Relaxed structures from a DFT study of Co on Ag's site at the top of the slip by 1/6[11-2] on (111) in Ag (Fm-3m)

They can include metastable forms and reference structures, such as a clean host or a free molecule. Learned potentials proposed many of the starting structures, and made any amorphous part.

A guest at one site (Ag107Co, net moment 2 μB), relaxed in r2SCAN with the slip held:
108
Lattice="8.7081 -5.0276 0 0 10.0552 0 0.7547 0.4357 21.4072" pbc="T T T"
Ag 5.805 -1.676 1.143
Ag 8.727 -1.708 1.143
Co 1.451 0.838 1.143
Ag 4.317 0.838 1.143
Ag 7.257 0.838 1.143
Ag 2.884 3.319 1.143
Ag 5.805 3.352 1.143
Ag 8.727 3.384 1.143
Ag 1.451 5.866 1.143
Ag 4.354 5.865 1.143
Ag 7.294 5.865 1.143
Ag 2.884 8.412 1.143
Ag 8.728 -3.364 3.477
Ag 4.357 -0.84 3.51
Ag 7.262 -0.841 3.507
Ag 2.882 1.664 3.478
Ag 5.8 1.673 3.508
Ag 8.708 1.682 3.507
Ag 1.452 4.193 3.51
Ag 4.349 4.187 3.508
Ag 7.254 4.188 3.511
Ag 2.903 6.709 3.507
Ag 5.811 6.7 3.507
Ag 1.451 9.241 3.477
Ag 7.262 -2.517 5.871
Ag 2.902 0 5.872
Ag 5.807 -0.002 5.88
Ag 8.709 0.002 5.88
Ag 1.451 2.513 5.872
Ag 4.348 2.511 5.872
Ag 7.254 2.513 5.88
Ag 2.902 5.03 5.88
Ag 5.804 5.026 5.88
Ag 8.709 5.028 5.872
Ag 1.451 7.548 5.871
Ag 4.357 7.541 5.88
Ag 8.709 -1.676 8.25
Ag 1.451 0.838 8.249
Ag 4.353 0.837 8.25
Ag 2.902 3.351 8.25
Ag 8.708 3.352 8.25
Ag 7.257 5.865 8.25
Ag 2.903 8.38 8.25
Ag 5.807 -1.677 8.251
Ag 7.257 0.838 8.253
Ag 5.804 3.351 8.251
Ag 1.452 5.868 8.251
Ag 4.354 5.866 8.253
Ag 6.56 -2.916 10.694
Ag 2.206 -0.402 10.693
Ag 5.108 -0.402 10.694
Ag 8.011 -0.402 10.694
Ag 0.755 2.112 10.693
Ag 3.658 2.112 10.694
Ag 6.56 2.112 10.694
Ag 2.206 4.625 10.694
Ag 5.109 4.625 10.694
Ag 8.012 4.625 10.693
Ag 0.755 7.139 10.694
Ag 3.657 7.139 10.694
Ag 5.109 -2.078 13.068
Ag 8.011 -2.078 13.069
Ag 0.755 0.436 13.069
Ag 3.657 0.436 13.069
Ag 6.56 0.436 13.069
Ag 2.206 2.949 13.069
Ag 5.109 2.95 13.069
Ag 8.012 2.95 13.069
Ag 0.755 5.463 13.068
Ag 3.657 5.463 13.069
Ag 6.56 5.463 13.069
Ag 2.206 7.977 13.069
Ag 8.012 -3.753 15.444
Ag 3.657 -1.24 15.444
Ag 6.558 -1.239 15.442
Ag 2.206 1.274 15.445
Ag 5.108 1.274 15.444
Ag 8.011 1.274 15.441
Ag 0.754 3.787 15.444
Ag 3.657 3.787 15.444
Ag 6.562 3.788 15.443
Ag 2.206 6.299 15.442
Ag 5.109 6.301 15.441
Ag 0.756 8.815 15.444
Ag 6.559 -2.914 17.814
Ag 2.206 -0.402 17.821
Ag 5.103 -0.399 17.822
Ag 8.009 -0.402 17.814
Ag 0.755 2.111 17.821
Ag 3.657 2.111 17.821
Ag 6.562 2.113 17.814
Ag 2.206 4.619 17.822
Ag 5.111 4.626 17.814
Ag 8.017 4.629 17.822
Ag 0.755 7.137 17.814
Ag 3.657 7.137 17.814
Ag 5.104 -2.075 20.187
Ag 8.008 -2.076 20.183
Ag 0.775 0.448 20.216
Ag 3.637 0.448 20.216
Ag 6.555 0.439 20.186
Ag 2.206 2.926 20.216
Ag 5.112 2.951 20.183
Ag 8.017 2.952 20.186
Ag 0.755 5.457 20.187
Ag 3.658 5.457 20.186
Ag 6.565 5.466 20.186
Ag 2.206 7.974 20.183

A guest at one site (Ag107Co, net moment 2 μB), relaxed in r2SCAN with the slip held:
108
Lattice="8.7081 -5.0276 0 0 10.0552 0 0.7547 0.4357 21.4072" pbc="T T T"
Ag 5.803 -1.675 1.146
Ag 8.708 -1.676 1.149
Ag 7.256 0.838 1.145
Ag 5.808 3.353 1.15
Ag 8.708 3.352 1.149
Ag 1.451 5.863 1.146
Ag 4.354 5.865 1.145
Ag 7.257 5.865 1.149
Ag 2.902 8.379 1.149
Ag 1.452 0.838 1.15
Ag 4.354 0.839 1.15
Ag 2.903 3.351 1.15
Ag 8.708 -3.352 3.525
Ag 4.349 -0.836 3.526
Ag 7.252 -0.838 3.517
Ag 2.904 1.677 3.527
Ag 5.808 1.679 3.521
Ag 8.707 1.674 3.517
Ag 1.451 4.184 3.526
Ag 4.358 4.191 3.521
Ag 7.263 4.194 3.531
Ag 2.901 6.7 3.517
Ag 5.803 6.703 3.517
Ag 1.451 9.217 3.525
Ag 7.249 -2.513 5.886
Ag 2.887 0.009 5.911
Ag 5.799 0.004 5.894
Ag 8.704 -0.004 5.887
Ag 1.451 2.496 5.911
Ag 4.359 2.517 5.893
Ag 7.263 2.52 5.899
Ag 2.903 5.02 5.894
Ag 5.814 5.03 5.899
Ag 8.73 5.04 5.923
Ag 1.448 7.534 5.886
Ag 4.349 7.54 5.887
Ag 8.716 -1.7 8.241
Co 1.472 0.85 8.217
Ag 2.886 8.398 8.241
Ag 5.8 -1.679 8.257
Ag 4.304 0.833 8.264
Ag 7.25 0.843 8.257
Ag 2.874 3.311 8.264
Ag 5.806 3.352 8.265
Ag 8.739 3.394 8.27
Ag 1.446 5.863 8.257
Ag 4.355 5.858 8.257
Ag 7.309 5.872 8.27
Ag 2.188 -0.375 10.623
Ag 0.769 2.083 10.623
Ag 6.56 -2.916 10.696
Ag 5.108 -0.401 10.689
Ag 8.019 -0.411 10.681
Ag 3.665 2.116 10.7
Ag 6.564 2.108 10.7
Ag 2.207 4.624 10.689
Ag 5.108 4.63 10.7
Ag 8 4.619 10.711
Ag 0.755 7.139 10.696
Ag 3.654 7.15 10.681
Ag 8.021 -2.083 13.048
Ag 0.759 0.438 13.049
Ag 2.206 7.988 13.048
Ag 5.11 -2.079 13.062
Ag 3.654 0.431 13.052
Ag 6.562 0.43 13.061
Ag 2.2 2.948 13.052
Ag 5.107 2.949 13.068
Ag 8.011 2.948 13.073
Ag 0.754 5.465 13.062
Ag 3.653 5.468 13.061
Ag 6.558 5.464 13.073
Ag 8.014 -3.754 15.432
Ag 3.658 -1.24 15.43
Ag 6.563 -1.243 15.431
Ag 2.207 1.274 15.429
Ag 5.108 1.271 15.432
Ag 8.011 1.272 15.437
Ag 0.755 3.787 15.43
Ag 3.655 3.788 15.432
Ag 6.558 3.786 15.44
Ag 2.205 6.305 15.431
Ag 5.107 6.301 15.437
Ag 0.756 8.818 15.432
Ag 6.561 -2.916 17.807
Ag 2.207 -0.402 17.807
Ag 5.109 -0.403 17.806
Ag 8.011 -0.403 17.808
Ag 0.756 2.112 17.807
Ag 3.658 2.112 17.807
Ag 6.56 2.111 17.809
Ag 2.205 4.626 17.806
Ag 5.108 4.625 17.809
Ag 8.012 4.626 17.808
Ag 0.755 7.14 17.807
Ag 3.656 7.14 17.808
Ag 5.109 -2.078 20.18
Ag 8.012 -2.079 20.182
Ag 0.755 0.436 20.182
Ag 3.658 0.436 20.182
Ag 6.56 0.435 20.181
Ag 2.206 2.95 20.182
Ag 5.109 2.95 20.183
Ag 8.012 2.95 20.182
Ag 0.755 5.463 20.18
Ag 3.657 5.463 20.181
Ag 6.56 5.463 20.182
Ag 2.205 7.978 20.182

A guest at one site (Ag107Co, net moment 2 μB), relaxed in r2SCAN with the slip held:
108
Lattice="8.7081 -5.0276 0 0 10.0552 0 0.7547 0.4357 21.4072" pbc="T T T"
Ag 5.805 -1.678 1.148
Ag 8.707 -1.674 1.148
Ag 8.71 3.354 1.148
Ag 1.449 5.866 1.148
Ag 7.259 5.866 1.148
Ag 2.903 8.377 1.148
Ag 1.457 0.841 1.156
Ag 4.354 0.839 1.156
Ag 7.251 0.841 1.157
Ag 2.903 3.351 1.156
Ag 5.805 3.351 1.156
Ag 4.354 5.859 1.157
Ag 8.713 -3.349 3.521
Ag 4.354 -0.841 3.518
Ag 7.252 -0.835 3.521
Ag 8.703 1.679 3.521
Ag 1.448 4.191 3.518
Ag 7.26 4.192 3.518
Ag 2.902 6.698 3.521
Ag 5.806 6.697 3.521
Ag 1.456 9.22 3.521
Ag 2.923 1.688 3.551
Ag 5.785 1.688 3.551
Ag 4.354 4.166 3.551
Ag 7.257 -2.514 5.885
Ag 2.921 0.032 5.885
Ag 5.787 0.033 5.884
Ag 8.708 0 5.885
Ag 1.489 2.514 5.885
Co 4.354 2.514 5.884
Ag 7.219 2.514 5.885
Ag 2.922 4.995 5.884
Ag 5.787 4.995 5.885
Ag 8.708 5.028 5.885
Ag 1.451 7.542 5.885
Ag 4.354 7.541 5.885
Ag 5.806 -1.671 8.248
Ag 8.714 -1.679 8.25
Ag 4.355 0.861 8.219
Ag 2.923 3.341 8.219
Ag 5.784 3.339 8.22
Ag 1.456 5.863 8.248
Ag 2.903 8.386 8.25
Ag 1.449 0.836 8.254
Ag 7.26 0.836 8.252
Ag 8.702 3.349 8.25
Ag 4.354 5.869 8.252
Ag 7.251 5.862 8.25
Ag 6.559 -2.914 10.69
Ag 2.205 -0.403 10.692
Ag 5.106 -0.396 10.68
Ag 8.012 -0.402 10.689
Ag 0.754 2.111 10.692
Ag 3.655 2.11 10.682
Ag 6.559 2.115 10.683
Ag 2.21 4.62 10.68
Ag 5.112 4.623 10.683
Ag 8.011 4.625 10.689
Ag 0.756 7.137 10.69
Ag 3.658 7.14 10.689
Ag 5.108 -2.076 13.062
Ag 8.011 -2.078 13.064
Ag 0.754 0.435 13.064
Ag 3.658 0.436 13.061
Ag 6.56 0.437 13.059
Ag 2.207 2.949 13.061
Ag 5.109 2.949 13.06
Ag 8.011 2.949 13.062
Ag 0.756 5.462 13.062
Ag 3.658 5.463 13.059
Ag 6.559 5.463 13.062
Ag 2.206 7.977 13.064
Ag 8.011 -3.754 15.437
Ag 3.658 -1.24 15.436
Ag 6.56 -1.24 15.436
Ag 2.206 1.274 15.436
Ag 5.109 1.274 15.435
Ag 8.011 1.273 15.435
Ag 0.755 3.788 15.436
Ag 3.657 3.788 15.435
Ag 6.56 3.787 15.436
Ag 2.206 6.301 15.436
Ag 5.108 6.301 15.435
Ag 0.755 8.815 15.437
Ag 6.56 -2.916 17.81
Ag 2.206 -0.402 17.811
Ag 5.109 -0.402 17.811
Ag 8.011 -0.402 17.81
Ag 0.755 2.112 17.811
Ag 3.657 2.112 17.81
Ag 6.56 2.112 17.811
Ag 2.206 4.625 17.811
Ag 5.109 4.625 17.811
Ag 8.012 4.625 17.811
Ag 0.754 7.139 17.81
Ag 3.658 7.139 17.81
Ag 5.109 -2.08 20.184
Ag 8.011 -2.078 20.183
Ag 0.756 0.437 20.185
Ag 3.658 0.436 20.186
Ag 6.56 0.436 20.186
Ag 5.109 2.95 20.186
Ag 8.011 2.95 20.186
Ag 2.207 2.95 20.186
Ag 0.753 5.464 20.184
Ag 3.657 5.463 20.186
Ag 6.56 5.463 20.186
Ag 2.206 7.977 20.183

A guest at one site (Ag107Co, net moment 2 μB), relaxed in r2SCAN with the slip held:
108
Lattice="8.7081 -5.0276 0 0 10.0552 0 0.7547 0.4357 21.4072" pbc="T T T"
Ag 8.705 -1.674 1.147
Ag 7.252 0.841 1.15
Ag 5.809 3.354 1.147
Ag 8.713 3.355 1.15
Ag 4.354 5.859 1.15
Ag 7.262 5.868 1.15
Ag 2.903 8.376 1.147
Ag 5.8 -1.673 1.15
Ag 1.472 0.85 1.18
Ag 4.334 0.85 1.18
Ag 2.903 3.328 1.18
Ag 1.451 5.86 1.15
Ag 8.745 -3.352 3.514
Ag 4.335 -0.805 3.514
Ag 7.257 -0.838 3.514
Co 2.903 1.676 3.514
Ag 5.768 1.676 3.514
Ag 8.708 1.676 3.514
Ag 1.47 4.157 3.514
Ag 4.336 4.157 3.514
Ag 7.257 4.19 3.514
Ag 2.903 6.704 3.514
Ag 5.805 6.703 3.514
Ag 1.47 9.25 3.514
Ag 2.903 0.023 5.848
Ag 1.472 2.502 5.848
Ag 4.334 2.502 5.848
Ag 7.262 -2.517 5.878
Ag 5.808 -0.002 5.881
Ag 8.713 -0.003 5.878
Ag 7.252 2.511 5.878
Ag 2.903 5.031 5.881
Ag 5.8 5.025 5.878
Ag 8.705 5.026 5.882
Ag 1.451 7.548 5.878
Ag 4.354 7.547 5.878
Ag 8.714 -1.679 8.242
Ag 1.452 0.838 8.243
Ag 4.353 0.838 8.244
Ag 5.799 3.348 8.243
Ag 2.902 3.351 8.244
Ag 2.903 8.386 8.242
Ag 5.808 -1.676 8.251
Ag 7.258 0.836 8.251
Ag 8.706 3.351 8.252
Ag 1.452 5.868 8.251
Ag 4.353 5.868 8.251
Ag 7.255 5.864 8.252
Ag 6.56 -2.916 10.692
Ag 2.206 -0.402 10.689
Ag 5.109 -0.401 10.69
Ag 8.013 -0.404 10.69
Ag 0.755 2.111 10.689
Ag 3.658 2.112 10.689
Ag 6.56 2.112 10.69
Ag 2.207 4.625 10.69
Ag 5.109 4.625 10.69
Ag 8.011 4.625 10.692
Ag 0.754 7.139 10.692
Ag 3.657 7.141 10.69
Ag 5.108 -2.078 13.065
Ag 8.012 -2.078 13.065
Ag 0.755 0.436 13.065
Ag 3.657 0.436 13.065
Ag 6.56 0.436 13.065
Ag 2.206 2.95 13.065
Ag 5.109 2.95 13.065
Ag 8.011 2.95 13.066
Ag 0.755 5.463 13.065
Ag 3.657 5.463 13.065
Ag 6.56 5.463 13.066
Ag 2.206 7.977 13.065
Ag 8.012 -3.754 15.439
Ag 3.657 -1.24 15.44
Ag 6.56 -1.24 15.439
Ag 2.206 1.274 15.439
Ag 5.109 1.274 15.44
Ag 8.011 1.274 15.439
Ag 0.755 3.787 15.44
Ag 3.657 3.787 15.44
Ag 6.56 3.788 15.44
Ag 2.206 6.301 15.439
Ag 5.108 6.301 15.439
Ag 0.755 8.815 15.439
Ag 6.56 -2.916 17.812
Ag 2.207 -0.402 17.815
Ag 5.108 -0.402 17.815
Ag 8.01 -0.401 17.813
Ag 0.755 2.112 17.815
Ag 3.658 2.112 17.816
Ag 6.56 2.112 17.815
Ag 2.206 4.625 17.815
Ag 5.109 4.625 17.815
Ag 8.013 4.626 17.814
Ag 0.755 7.139 17.812
Ag 3.657 7.137 17.813
Ag 5.108 -2.08 20.185
Ag 8.01 -2.076 20.185
Ag 0.76 0.439 20.193
Ag 3.657 0.436 20.192
Ag 6.555 0.439 20.193
Ag 2.207 2.949 20.192
Ag 5.108 2.949 20.192
Ag 8.013 2.951 20.185
Ag 0.752 5.464 20.185
Ag 3.657 5.457 20.193
Ag 6.562 5.464 20.185
Ag 2.207 7.975 20.185

A guest at one site (Ag107Co, net moment 2 μB), relaxed in r2SCAN with the slip held:
108
Lattice="8.7081 -5.0276 0 0 10.0552 0 0.7547 0.4357 21.4072" pbc="T T T"
Ag 5.811 -1.679 1.136
Ag 8.708 -1.672 1.139
Ag 1.431 0.826 1.107
Ag 4.349 0.835 1.136
Ag 7.257 0.844 1.136
Ag 2.898 3.349 1.136
Ag 5.802 3.35 1.14
Ag 8.708 3.375 1.106
Ag 1.451 5.871 1.136
Ag 4.359 5.862 1.136
Ag 7.277 5.854 1.106
Ag 2.906 8.378 1.139
Ag 8.708 -3.352 3.502
Ag 4.356 -0.84 3.509
Ag 7.257 -0.836 3.509
Ag 2.897 1.673 3.501
Ag 5.803 1.675 3.509
Ag 8.708 1.682 3.501
Ag 1.451 4.192 3.509
Ag 4.352 4.188 3.509
Ag 7.257 4.19 3.502
Ag 2.905 6.703 3.509
Ag 5.811 6.7 3.501
Ag 1.451 9.218 3.502
Ag 7.257 -2.514 5.879
Ag 2.902 -0.001 5.879
Ag 5.805 0 5.881
Ag 8.708 0.002 5.88
Ag 1.451 2.513 5.879
Ag 4.352 2.513 5.88
Ag 7.257 2.514 5.878
Ag 2.903 5.028 5.881
Ag 5.806 5.027 5.878
Ag 8.708 5.028 5.878
Ag 1.452 7.542 5.879
Ag 4.356 7.54 5.88
Ag 5.805 -1.676 8.255
Ag 8.708 -1.676 8.254
Ag 1.452 0.838 8.254
Ag 4.354 0.838 8.255
Ag 7.257 0.838 8.254
Ag 2.903 3.351 8.255
Ag 5.805 3.352 8.254
Ag 8.708 3.352 8.254
Ag 1.451 5.866 8.255
Ag 4.354 5.866 8.254
Ag 7.257 5.866 8.254
Ag 2.903 8.38 8.254
Ag 6.56 -2.916 10.698
Ag 2.206 -0.402 10.698
Ag 5.109 -0.402 10.697
Ag 8.012 -0.402 10.697
Ag 0.755 2.111 10.698
Ag 3.658 2.112 10.698
Ag 6.56 2.112 10.697
Ag 2.206 4.625 10.697
Ag 5.109 4.625 10.697
Ag 8.011 4.625 10.697
Ag 0.754 7.139 10.698
Ag 3.657 7.14 10.697
Ag 5.107 -2.077 13.072
Ag 8.011 -2.079 13.073
Ag 0.755 0.436 13.074
Ag 3.657 0.436 13.073
Ag 6.56 0.436 13.07
Ag 2.206 2.949 13.073
Ag 8.012 2.95 13.073
Ag 5.11 2.95 13.072
Ag 0.755 5.461 13.072
Ag 3.657 5.463 13.07
Ag 6.561 5.464 13.073
Ag 2.205 7.977 13.073
Ag 6.558 -1.24 15.443
Ag 5.11 1.275 15.443
Ag 8.012 1.271 15.443
Ag 3.66 3.788 15.443
Ag 2.205 6.299 15.443
Ag 5.107 6.303 15.443
Ag 8.012 -3.754 15.45
Ag 3.652 -1.237 15.451
Ag 2.205 1.273 15.45
Ag 0.755 3.781 15.451
Ag 6.566 3.791 15.451
Ag 0.755 8.816 15.45
Ag 6.557 -2.914 17.813
Ag 2.186 -0.39 17.846
Ag 5.104 -0.399 17.816
Ag 8.011 -0.408 17.816
Ag 0.755 2.088 17.846
Ag 3.661 2.113 17.812
Ag 6.565 2.115 17.815
Ag 2.206 4.619 17.816
Ag 5.114 4.628 17.815
Ag 8.032 4.637 17.845
Ag 0.755 7.136 17.813
Ag 3.652 7.142 17.816
Ag 5.109 -2.078 20.18
Ag 8.03 -2.111 20.18
Co 0.755 0.436 20.18
Ag 3.62 0.436 20.179
Ag 6.56 0.436 20.18
Ag 2.188 2.917 20.179
Ag 5.109 2.95 20.18
Ag 8.03 2.982 20.18
Ag 0.755 5.463 20.18
Ag 3.657 5.463 20.18
Ag 6.597 5.463 20.18
Ag 2.187 8.01 20.18
